Relaxed structures: amorphous SiO2/HfO2 with an oxide layer of 75% Dy and 25% V

Each slab has the added oxide between SiO2 below and HfO2 above. Learned potentials melted, quenched and relaxed it. DFT then relaxed only its middle, for up to 12 steps.

A slab (Dy6Hf24O110Si24V2), relaxed in r2SCAN:
166
Lattice="10.5 0 0 0 10.5 0 0 0 29" pbc="T T F"
O 1.223 1.496 5.122
O 0.797 4.043 5.115
O 8.543 4.627 5.091
O 10.306 6.548 5.113
O 3.434 2.932 5.407
O 5.775 4.204 5.352
O 0.224 9.252 5.451
Si 10.056 5 5.596
Si 1.808 2.898 5.731
Si 1.114 0.074 5.904
Si 7.151 4.893 5.915
O 6.842 6.506 5.947
O 2.092 7.518 5.943
Si 0.482 7.724 5.995
O 2.669 10.062 5.957
Si 4.738 3.371 6.309
O 4.549 8.046 6.253
Si 3.081 8.616 6.591
Si 5.918 7.465 6.884
O 5.706 2.26 7.08
O 10.038 4.964 7.227
O 0.391 0.531 7.272
O 1.788 3.089 7.369
O 7.397 4.171 7.362
O 6.677 8.809 7.366
O 8.363 1.619 7.457
O 4.088 4.281 7.506
O 0.072 7.45 7.571
Si 7.131 2.637 7.846
Si 9.507 0.617 8.079
Si 2.647 4.184 8.241
O 1.87 5.605 8.231
O 5.611 6.534 8.177
O 2.691 8.867 8.156
O 8.942 9.605 8.184
Si 0.286 5.98 8.251
Si 7.537 9.067 8.712
O 6.839 2.704 9.444
O 9.806 1.232 9.533
O 6.747 10.226 9.499
Si 6.446 6.473 9.629
O 7.479 7.732 9.565
O 2.875 3.472 9.652
O 10.127 6.013 9.72
Si 2.958 8.978 9.739
O 7.567 5.375 10.108
O 4.281 9.818 10.143
O 1.668 9.708 10.381
O 3.027 7.548 10.478
O 5.389 6.58 10.842
Si 5.76 10.152 10.762
Si 8.948 5.894 10.861
Si 9.353 0.919 11.045
Si 6.806 2.438 11.035
Si 2.746 3.734 11.212
O 8.697 9.971 11.214
O 5.756 1.198 11.314
O 8.313 2.082 11.519
O 3.245 5.218 11.54
Si 3.917 6.687 11.51
O 1.227 3.547 11.672
O 0.307 0.878 11.843
O 8.684 7.134 11.846
O 9.499 4.774 11.893
Si 1.255 9.988 11.903
O 6.154 3.57 12.024
O 3.656 2.737 12.079
O 6.005 9.327 12.128
Si 0.276 4.304 12.72
O 0.334 8.896 12.677
Hf 8.844 8.823 12.85
O 2.41 10.465 12.945
Si 4.891 3.249 13.013
O 3.799 7.141 13.064
Dy 4.674 10.437 13.504
O 1.142 5.358 13.602
O 10.195 3.131 13.73
O 9.001 0.231 13.806
O 4.41 4.46 14
Dy 0.677 1.042 14.129
O 5.149 2.032 14.052
Hf 2.883 5.854 14.415
O 8.037 4.874 14.674
O 8.299 8.361 14.926
V 9.058 3.609 15.068
O 6.324 10.24 15.125
O 2.048 2.256 15.217
O 8.409 2.151 15.537
O 3.828 9.674 15.458
Hf 8.556 10.279 15.69
Dy 7.168 6.588 15.877
O 2.625 7.167 15.882
O 0.16 10.269 15.884
Dy 4.582 3.067 15.995
O 2.853 4.572 16.212
O 10.175 4.191 16.273
V 5.262 9.797 16.422
O 5.953 4.724 16.453
O 6.006 8.292 16.76
Dy 1.962 9.268 16.81
Hf 1.422 3.048 16.936
O 5.11 0.996 17.041
O 7.969 0.396 17.515
Hf 2.481 6.045 17.717
O 0.747 7.148 17.72
O 2.366 1.493 17.788
O 7.851 6.131 17.875
O 4.492 6.273 18.128
O 10.394 2.423 18.219
O 3.977 9.445 18.245
O 4.696 3.18 18.389
O 1.428 4.511 18.41
Dy 9.607 4.644 18.446
Hf 6.027 4.691 18.438
O 7.697 3.452 18.749
O 1.129 9.666 18.786
Hf 4.316 1.191 18.931
Hf 7.912 1.45 19.141
O 9.24 8.681 19.318
Hf 0.913 1.063 19.361
Hf 4.549 7.783 19.478
Hf 7.809 7.447 19.572
Hf 0.52 7.874 19.572
O 2.547 7.013 19.662
O 6.281 8.644 19.651
O 6.102 0.951 19.851
O 6.147 6.013 20.018
O 9.67 6.174 20.005
O 2.748 0.841 20.126
O 9.549 0.775 20.059
O 0.867 2.11 21.649
O 4.373 2.107 21.644
O 7.878 2.107 21.644
O 4.383 7.362 21.649
O 0.876 7.362 21.658
O 7.877 7.36 21.653
O 0.874 4.836 21.847
O 4.377 4.833 21.835
O 7.877 4.832 21.844
O 0.872 10.082 21.85
O 4.373 10.081 21.843
O 7.877 10.079 21.845
Hf 2.623 0.699 22.132
Hf 6.125 0.695 22.126
Hf 9.623 0.699 22.133
Hf 2.627 5.952 22.133
Hf 6.127 5.951 22.132
Hf 9.624 5.952 22.139
Hf 0.873 3.364 23.233
Hf 4.375 3.364 23.226
Hf 7.874 3.359 23.23
Hf 0.874 8.615 23.243
Hf 4.376 8.613 23.236
Hf 7.875 8.612 23.24
O 2.623 2.072 23.6
O 6.126 2.068 23.596
O 9.621 2.069 23.607
O 2.633 7.32 23.608
O 6.126 7.317 23.609
O 9.624 7.319 23.615
O 2.628 4.512 23.655
O 6.122 4.51 23.656
O 9.622 4.511 23.663
O 2.624 9.763 23.663
O 6.124 9.761 23.659
O 9.622 9.763 23.668

A slab (Dy6Hf24O110Si24V2), relaxed in r2SCAN:
166
Lattice="10.5 0 0 0 10.5 0 0 0 30" pbc="T T F"
O 5.078 5.465 5.547
O 4.267 8.167 5.493
O 4.216 2.88 5.622
O 3.462 0.288 5.736
O 9.48 2.924 5.933
O 1.594 2.156 6.016
O 6.843 3.628 5.986
O 1.657 8.867 6.132
Si 5.261 3.991 6.247
Si 5.203 6.975 6.172
Si 3.259 9.254 6.243
Si 3.172 1.799 6.293
O 6.788 7.422 6.275
O 10.28 0.239 6.369
O 8.656 5.58 6.456
O 9.494 8.159 6.505
Si 0.085 1.847 6.565
Si 8.335 3.964 6.56
Si 8.275 7.118 6.936
Si 0.212 9.227 6.856
O 4.516 6.729 7.612
O 3.715 9.208 7.814
O 3.427 1.845 7.903
O 4.916 3.97 7.859
O 8.313 3.641 8.141
O 0.013 2.103 8.166
O 0.502 9.185 8.474
O 8.092 7.309 8.557
Si 3.869 7.798 8.612
Si 4.4 2.756 8.832
Si 9.313 2.744 9.034
O 2.362 7.375 9.04
O 5.733 1.923 9.227
O 8.406 1.524 9.513
Si 0.996 8.082 9.575
O 10.356 6.934 9.771
Si 8.774 7.22 10.002
O 3.545 3.341 10.059
O 9.953 3.737 10.137
O 4.62 7.754 10.061
Si 6.956 1.575 10.227
O 8.559 8.631 10.699
O 6.951 0.13 10.909
O 8.048 6.147 10.978
O 1.171 8.834 11.001
O 7.079 2.705 11.372
O 1.328 2.576 11.498
Si 2.952 2.759 11.45
O 3.696 1.312 11.589
Si 0.169 3.736 11.582
Si 8.212 9.879 11.646
Si 4.407 7.58 11.673
O 9.746 0.032 11.853
O 1.002 5.066 12.032
O 3.259 6.536 12.227
O 4.032 9.09 12.188
O 5.84 7.069 12.261
Si 0.566 9.631 12.302
Si 7.229 6.246 12.377
Si 3.427 0.033 12.556
O 9.405 3.488 12.604
O 3.288 3.871 12.593
Si 7.776 3.348 12.665
O 1.839 0.038 12.805
O 6.949 4.721 12.834
Si 2.42 5.262 12.87
O 7.64 9.554 13.077
O 8.204 6.798 13.57
O 0.206 8.763 13.605
O 4.18 0.492 13.943
O 7.446 2.43 13.979
O 2.121 5.281 14.462
Dy 8.879 9.098 14.674
O 9.578 0.958 15.066
Si 8.193 6.442 15.192
V 8.018 1.509 15.349
O 7.18 0.073 15.577
V 4.165 1.06 15.559
O 7.585 5.053 15.591
O 9.685 6.765 15.71
O 7.309 7.72 15.726
O 5.269 2.284 15.831
O 2.651 1.84 15.918
Dy 2.154 4.041 16.229
O 4.441 10.188 16.523
Dy 0.733 0.72 16.745
Dy 6.116 4.104 16.703
O 7.94 2.442 16.816
O 4.067 5.276 16.779
Dy 0.777 7.779 16.751
O 0.305 2.877 16.939
O 9.785 9.433 16.856
Dy 6.309 9.039 17.023
O 2.055 9.477 17.221
Hf 9.344 2.975 18.315
O 2.122 7.121 18.44
O 4.735 7.977 18.363
O 7.252 10.487 18.424
O 7.708 4.48 18.538
O 10.297 4.786 18.525
O 9.904 0.923 18.612
O 2.484 4.166 18.613
O 2.167 1.049 18.731
O 5.09 3.904 18.666
Hf 3.784 5.954 18.651
O 10.146 7.709 18.685
O 7.565 7.766 18.654
Hf 3.475 9.677 18.659
O 4.721 0.826 18.771
Hf 9.021 9.529 18.866
Hf 8.918 6.131 19.149
Hf 3.73 2.493 19.285
O 5.255 6.016 20.077
Hf 6.336 0.671 20.161
Hf 0.847 0.974 20.23
O 10.408 2.786 20.157
Hf 6.432 4.121 20.211
Hf 1.108 4.453 20.185
Hf 1.132 7.736 20.196
Hf 6.21 7.823 20.221
O 0.001 9.591 20.307
O 7.68 2.45 20.398
O 2.518 9.339 20.43
O 5.181 9.494 20.406
O 2.528 5.997 20.637
O 10.395 6.096 20.624
O 5.148 2.467 20.691
O 2.366 2.579 20.748
O 7.692 5.968 20.707
O 7.78 9.507 20.678
O 1.335 0.758 22.306
O 6.585 0.755 22.307
O 1.335 4.256 22.308
O 6.582 4.257 22.308
O 1.335 7.757 22.306
O 6.585 7.753 22.306
O 3.862 0.757 22.507
O 9.115 0.754 22.506
O 3.862 4.26 22.506
O 9.113 4.251 22.507
O 3.863 7.757 22.505
O 9.113 7.754 22.504
Hf 2.752 2.508 22.791
Hf 8.002 2.502 22.792
Hf 2.751 6.008 22.791
Hf 8.002 6.003 22.791
Hf 2.752 9.506 22.791
Hf 8.003 9.505 22.791
Hf 0.091 0.752 23.894
Hf 5.337 0.755 23.894
Hf 0.088 4.251 23.894
Hf 5.337 4.257 23.895
Hf 0.087 7.753 23.893
Hf 5.34 7.755 23.893
O 1.386 2.504 24.264
O 4.192 2.509 24.319
O 6.633 2.504 24.263
O 9.445 2.502 24.319
O 1.386 6.007 24.265
O 4.195 6.009 24.318
O 6.636 6.008 24.266
O 9.445 6.003 24.316
O 1.386 9.504 24.264
O 4.194 9.505 24.318
O 6.635 9.508 24.263
O 9.445 9.503 24.318

A slab (Dy6Hf24O110Si24V2), relaxed in r2SCAN:
166
Lattice="10.5 0 0 0 10.5 0 0 0 30" pbc="T T F"
O 6.141 0.869 5.462
O 5.346 5.989 5.641
O 4.824 8.987 5.583
O 8.602 1.873 5.749
O 6.362 3.542 5.689
O 3.577 0.885 6.083
Si 7.016 2.098 6.089
Si 4.957 0.007 6.19
O 0.947 1.643 6.223
O 10.083 3.88 6.212
O 1.465 5.712 6.317
O 9.335 6.486 6.273
Si 5.143 7.518 6.25
Si 9.977 2.309 6.558
Si 5.979 4.816 6.619
O 6.708 7.78 6.731
Si 10.425 5.354 6.769
Si 2.174 0.802 6.903
O 1.809 9.721 6.875
Si 7.979 6.825 7.149
O 3.753 7.246 7.113
O 7.331 5.355 7.338
Si 2.366 6.455 7.467
O 6.782 2.084 7.702
O 5.356 10.391 7.788
O 5.014 4.557 7.899
O 1.222 7.476 8.013
O 9.706 1.882 8.104
Si 1.21 9.049 8.222
O 10.347 5.186 8.384
O 2.41 1.189 8.499
O 8.545 7.534 8.468
O 10.334 9.829 8.498
Si 6.513 0.741 8.559
O 2.702 5.34 8.594
O 7.905 10.429 8.578
Si 9.359 0.531 8.939
Si 4.13 4.897 9.215
O 2.209 9.289 9.475
Si 2.587 0.304 9.87
Si 10.256 5.854 9.868
O 6.259 1.215 10.059
O 4.673 6.146 10.116
Si 8.553 7.356 10.065
O 3.978 3.604 10.196
O 10.191 7.509 10.214
O 8.663 5.718 10.346
O 9.521 0.808 10.547
O 4.007 0.218 10.579
O 7.422 8.188 10.803
O 0.91 5.403 10.898
O 1.595 0.887 10.975
Si 5.347 0.732 11.29
Si 0.169 0.881 11.707
Si 4.484 6.253 11.732
Si 4.177 3.399 11.814
O 6.05 10.028 12.09
O 5.045 2.074 12.162
O 2.933 6.481 12.186
Si 6.636 8.508 12.209
O 4.893 4.779 12.305
Si 1.348 6.177 12.275
O 5.354 7.468 12.319
O 0.162 2.361 12.44
O 2.723 3.198 12.497
O 0.565 7.466 12.829
O 0.05 10.15 12.768
Si 1.271 3.293 13.177
O 0.978 4.947 13.34
O 7.63 8.277 13.409
Si 0.717 8.91 13.652
O 2.256 9.172 13.961
O 1.208 2.984 14.744
O 7.533 5.306 14.8
O 5.202 9.913 14.827
O 4.707 4.337 14.957
O 10.369 8.665 15.065
Dy 8.126 7.63 15.331
Dy 3.65 8.355 15.345
V 5.982 5.342 15.455
O 5.665 7.021 15.631
Dy 0.911 5.101 15.761
O 2.107 6.85 15.786
V 6.112 10.408 16.108
O 6.25 1.667 16.222
O 7.593 9.611 16.183
O 9.717 6.581 16.628
O 2.97 1.321 16.72
Dy 0.987 2.177 16.715
Dy 4.333 2.991 16.735
Hf 0.768 7.987 16.88
O 9.547 1.198 16.969
Dy 8.061 2.854 16.954
O 6.233 4.509 17.002
O 2.478 9.158 17.025
O 9.999 3.959 17.08
O 2.337 4.074 17.159
O 5.274 9.83 17.547
O 1.03 6.226 18.326
O 0.022 9.101 18.315
Hf 2.932 0.089 18.373
Hf 9.553 5.53 18.64
O 7.685 6.653 18.558
Hf 9.602 0.245 18.72
O 4.442 6.511 18.664
O 1.101 1.135 18.765
O 4.581 1.331 18.845
O 7.722 1.526 18.786
O 4.466 3.975 18.767
O 7.938 4.14 18.781
Hf 2.751 5.309 18.919
Hf 6.139 5.192 19.049
Hf 6.261 0.005 19.299
O 8.111 9.517 19.366
O 3.334 9.218 19.723
O 9.992 3.723 20.007
O 2.457 3.718 20.155
Hf 7.805 7.711 20.285
Hf 0.988 2.394 20.429
Hf 4.375 2.619 20.374
Hf 8.046 2.784 20.367
Hf 4.299 7.693 20.352
O 5.99 8.897 20.4
O 6.212 3.743 20.535
O 9.397 6.454 20.515
O 9.651 1.207 20.682
O 2.852 6.308 20.742
O 2.752 1.288 20.823
O 6.188 6.414 20.752
O 6.167 1.24 20.864
O 4.423 2.371 22.45
O 7.931 2.368 22.449
O 0.928 7.618 22.447
O 4.423 7.62 22.447
O 7.93 7.618 22.444
O 0.929 2.368 22.452
O 0.933 5.09 22.643
O 4.43 5.094 22.642
O 7.933 5.092 22.636
O 0.932 10.341 22.642
O 4.431 10.345 22.641
O 7.932 10.343 22.643
Hf 2.68 0.962 22.934
Hf 6.182 0.96 22.933
Hf 9.683 0.96 22.934
Hf 2.681 6.211 22.933
Hf 6.183 6.21 22.928
Hf 9.683 6.209 22.93
Hf 0.932 3.625 24.036
Hf 4.431 3.627 24.033
Hf 7.933 3.626 24.029
Hf 0.931 8.873 24.032
Hf 4.43 8.877 24.031
Hf 7.932 8.872 24.03
O 2.68 2.335 24.406
O 6.18 2.335 24.401
O 9.682 2.333 24.405
O 2.679 7.584 24.402
O 6.181 7.584 24.396
O 9.681 7.581 24.399
O 2.684 4.777 24.463
O 6.184 4.776 24.457
O 9.68 4.775 24.459
O 2.682 10.026 24.461
O 6.181 10.024 24.459
O 9.682 10.023 24.461

A slab (Dy6Hf24O110Si24V2), relaxed in r2SCAN:
166
Lattice="10.5 0 0 0 10.5 0 0 0 29" pbc="T T F"
O 1.266 4.502 5.245
O 9.204 5.132 5.422
O 0.423 7.21 5.353
O 2.024 1.841 5.57
O 6.231 4.824 5.609
O 1.295 9.807 5.638
O 7.524 7.031 5.678
Si 0.225 5.643 5.809
O 9.134 9.117 5.793
O 6.347 9.361 5.759
O 3.734 3.728 5.954
Si 7.704 5.474 6.016
Si 2.143 3.384 6.074
Si 0.193 8.676 6.078
Si 7.675 8.526 6.24
O 3.873 10.435 6.162
Si 2.305 0.413 6.304
Si 4.957 4.532 6.638
Si 5.14 9.681 6.835
O 4.251 5.845 7.276
O 0.579 5.734 7.403
O 1.551 3.405 7.615
O 7.866 5.01 7.565
O 4.654 8.32 7.574
O 0.396 8.59 7.67
O 2.048 0.667 7.887
O 5.615 3.677 7.855
O 7.579 8.41 7.865
O 5.914 10.472 8.036
O 7.849 2.363 8.304
Si 7.139 3.821 8.384
Si 4.088 7.032 8.364
Si 1.022 4.642 8.527
O 2.556 7.418 8.714
Si 7.001 9.549 8.86
Si 1.189 8.236 9.018
O 8.296 10.458 9.186
Si 2.157 0.564 9.504
O 10.232 4.676 9.528
Si 7.937 1.456 9.649
O 2.247 4.871 9.609
O 4.857 6.624 9.7
O 1.706 9.537 9.829
O 3.686 0.965 9.885
O 7.108 4.285 9.921
O 0.175 7.332 9.908
O 6.425 1.454 10.207
O 6.406 8.956 10.232
O 1.129 1.497 10.372
Si 10.138 5.961 10.571
O 9.056 1.842 10.737
Si 4.962 1.287 10.853
O 8.639 6.08 11.113
Si 2.194 4.984 11.225
Si 7.397 5.023 11.316
Si 4.787 6.607 11.306
Si 10.415 1.315 11.466
O 4.765 2.663 11.65
O 0.76 5.582 11.725
O 6.063 5.793 11.806
O 3.337 6.015 11.795
Si 5.902 9.18 11.777
O 5.07 0.056 11.882
O 10.383 10.256 11.942
O 4.756 8.039 12.016
O 2.464 3.677 12.074
O 7.783 3.98 12.439
O 10.459 2.227 12.826
Si 3.744 2.99 12.856
O 7.045 9.021 12.851
O 1.381 8.257 13.176
Si 0.438 9.534 13.293
O 2.949 1.648 13.352
O 7.889 1.006 13.779
Hf 8.471 2.854 13.838
O 4.44 3.804 14.026
Dy 2.289 6.516 14.13
O 1.258 0.159 14.185
O 9.676 9.158 14.31
Hf 1.06 2.361 14.623
Hf 7.758 9.713 14.586
V 3.214 0.299 14.743
O 4.861 10.353 14.713
O 10.012 3.776 14.8
O 1.971 4.31 14.876
O 7.421 3.281 15.448
O 0.619 6.718 15.485
O 6.683 8.132 15.599
O 2.792 9.354 15.607
O 10.101 1.286 15.836
O 2.842 1.565 15.806
O 3.609 6.968 15.84
Dy 3.834 3.675 16.098
Hf 4.822 8.645 16.104
Dy 0.509 8.839 16.228
Hf 0.273 4.96 16.28
O 7.413 0.096 16.411
O 5.172 1.98 16.838
Hf 7.176 1.97 16.817
O 1.04 2.957 16.764
O 9.09 5.153 17.37
O 9.189 8.492 17.359
V 0.149 1.598 17.488
O 4.811 5.016 17.504
Dy 7.594 6.977 17.468
O 1.148 0.175 17.646
O 1.947 5.121 17.618
O 4.779 9.949 17.71
O 5.228 7.486 17.788
O 1.695 8.012 17.917
Hf 3.299 6.665 18.04
O 8.888 1.706 18.077
Hf 4.89 1.289 18.72
O 6.528 2.755 18.798
O 3.668 2.876 19.05
Dy 8.583 9.853 18.979
O 0.425 2.571 19.084
Dy 8.858 3.883 19.234
O 7.221 8.16 19.23
Hf 5.313 4.341 19.273
Hf 1.882 9.465 19.325
Hf 1.77 4.015 19.361
Hf 5.36 8.85 19.387
O 6.498 0.191 19.642
O 3.49 8.036 19.606
O 7.031 5.301 19.673
O 3.479 0.18 19.798
O 0.127 5.125 19.818
O 3.483 5.384 19.773
O 0.063 10.22 19.861
O 1.749 4.104 21.438
O 5.253 4.095 21.441
O 8.749 4.099 21.438
O 1.744 9.35 21.438
O 5.251 9.346 21.443
O 8.741 9.349 21.441
O 1.75 1.374 21.639
O 5.25 1.371 21.646
O 8.748 1.374 21.642
O 1.748 6.626 21.623
O 5.247 6.62 21.631
O 8.745 6.624 21.628
Hf 3.497 0.26 21.933
Hf 6.998 0.257 21.934
Hf 10.497 0.26 21.927
Hf 3.495 5.507 21.921
Hf 6.997 5.505 21.921
Hf 10.496 5.509 21.916
Hf 1.75 2.846 23.024
Hf 5.251 2.842 23.028
Hf 8.751 2.845 23.026
Hf 1.746 8.09 23.017
Hf 5.248 8.087 23.021
Hf 8.746 8.088 23.02
O 3.497 4.133 23.393
O 7.001 4.132 23.396
O 10.499 4.135 23.389
O 3.494 6.938 23.447
O 6.996 6.936 23.448
O 10.497 6.939 23.443
O 3.492 9.378 23.396
O 6.995 9.376 23.401
O 10.492 9.379 23.392
O 0.001 1.694 23.455
O 3.499 1.694 23.46
O 7.001 1.692 23.462

A slab (Dy6Hf24O110Si24V2), relaxed in r2SCAN:
166
Lattice="10.5 0 0 0 10.5 0 0 0 30" pbc="T T F"
O 4.432 2.27 5.479
O 1.666 3.479 5.596
O 6.175 0.134 5.765
O 9.395 3.806 5.823
O 7.003 2.709 5.897
O 8.606 9.774 6.148
Si 5.783 1.675 6.206
Si 3.135 2.977 6.212
O 7.207 5.324 6.439
O 6.801 7.912 6.421
Si 0.353 3.848 6.548
Si 7.929 3.869 6.55
O 0.163 8.031 6.471
Si 7.053 9.508 6.591
O 0.58 0.2 6.705
O 3.737 4.37 6.777
O 2.503 6.864 6.924
Si 10.016 9.482 6.888
O 2.725 1.775 7.218
O 0.433 5.36 7.164
Si 6.63 6.561 7.326
Si 0.928 6.899 7.377
Si 3.577 5.791 7.523
O 5.041 6.431 7.615
Si 1.262 1.297 7.707
O 0.365 2.667 7.694
O 5.627 1.62 7.841
O 8.175 3.65 8.136
O 6.676 9.743 8.164
O 9.646 9.429 8.456
O 7.392 6.573 8.771
Si 6.426 0.661 8.898
O 0.65 7.372 8.932
O 2.892 5.455 8.955
O 1.536 0.612 9.136
O 7.923 1.244 9.161
Si 8.037 2.832 9.504
Si 10.137 8.473 9.642
O 5.574 0.512 10.232
O 6.724 3.508 10.217
Si 8.181 6.447 10.229
O 9.348 2.833 10.43
O 8.818 7.917 10.4
Si 3.176 5.907 10.484
O 3.545 7.486 10.596
Si 1.402 0.094 10.659
O 9.544 5.569 10.695
O 0.387 9.338 10.757
O 4.494 5.025 10.934
Si 6.04 4.617 11.219
O 1.774 5.56 11.245
O 7.004 5.936 11.219
O 2.792 10.018 11.199
O 0.818 1.331 11.521
Si 5.619 0.217 11.822
Si 10.096 2.345 11.761
Si 0.256 5.375 11.807
Si 3.521 8.653 11.76
O 5.002 9.256 12.088
O 7.154 0.201 12.338
O 0.22 3.759 12.327
O 4.863 1.493 12.548
O 6.1 3.927 12.669
O 9.118 1.789 12.9
O 2.882 7.982 13.037
O 0.098 6.042 13.274
Si 5.533 2.65 13.479
Si 7.902 0.93 13.59
O 6.785 1.959 14.228
O 4.466 3.333 14.506
Dy 0.349 4.248 14.605
O 8.417 10.434 14.713
O 1.862 2.488 14.966
Dy 2.283 7.629 14.969
O 2.442 5.011 15.147
O 1.527 9.53 15.247
O 9.005 3.128 15.32
Si 3.053 3.51 15.327
O 5.056 6.954 15.38
O 4.85 9.645 15.378
O 7.294 5.442 15.849
Dy 8.645 7.185 16.052
O 9.808 5.349 16.199
V 5.122 8.373 16.316
Dy 1.902 0.666 16.354
V 8.359 4.145 16.443
Dy 5.288 4.997 16.639
Dy 8.895 0.022 16.775
O 3.592 3.276 16.835
O 6.934 8.405 16.817
O 6.811 3.282 16.899
O 3.403 8.023 16.902
O 10.042 8.553 16.863
O 10.476 1.46 17.031
O 8.839 3.925 18.25
O 5.322 6.607 18.416
O 8.577 6.759 18.46
O 1.946 1.449 18.589
O 8.378 1.394 18.588
O 1.586 3.942 18.61
O 5.087 9.194 18.553
O 1.643 9.355 18.554
O 5.14 1.556 18.691
Hf 0.008 2.678 18.736
O 5.132 4.082 18.685
O 1.577 6.805 18.713
O 8.569 9.303 18.731
Hf 6.829 2.777 18.913
Hf 3.266 8.119 18.917
Hf 6.862 8.123 18.943
Hf 10.424 8.167 18.855
Hf 3.416 2.906 18.953
Hf 1.549 5.383 20.134
Hf 8.693 5.481 20.094
Hf 1.667 0.193 20.172
Hf 5.096 0.186 20.166
Hf 8.57 0.184 20.221
O 7.018 4.327 20.239
Hf 5.162 5.494 20.164
O 10.3 4.29 20.291
O 3.355 4.372 20.381
O 3.369 9.577 20.405
O 6.808 9.568 20.427
O 10.402 9.593 20.36
O 10.415 1.609 20.463
O 3.514 6.871 20.55
O 3.402 1.629 20.646
O 6.878 6.853 20.589
O 10.298 6.856 20.575
O 6.879 1.595 20.653
O 1.638 0.47 22.272
O 5.139 0.474 22.272
O 8.646 0.47 22.273
O 1.637 5.72 22.273
O 5.136 5.722 22.271
O 8.645 5.721 22.273
O 1.637 2.998 22.468
O 5.134 3.001 22.465
O 8.635 2.998 22.47
O 1.634 8.248 22.471
O 5.134 8.25 22.468
O 8.631 8.247 22.471
Hf 3.385 1.887 22.755
Hf 6.884 1.888 22.756
Hf 10.386 1.885 22.756
Hf 3.383 7.137 22.757
Hf 6.882 7.137 22.758
Hf 10.383 7.135 22.758
Hf 1.637 4.471 23.857
Hf 5.135 4.472 23.855
Hf 8.638 4.472 23.857
Hf 1.635 9.722 23.858
Hf 5.135 9.723 23.857
Hf 8.635 9.721 23.857
O 3.384 0.517 24.228
O 6.886 0.517 24.227
O 10.387 0.515 24.23
O 3.385 5.768 24.23
O 6.886 5.766 24.227
O 10.387 5.766 24.232
O 3.387 3.326 24.282
O 6.883 3.327 24.281
O 10.386 3.325 24.279
O 3.385 8.577 24.283
O 6.88 8.576 24.285
O 10.382 8.575 24.282
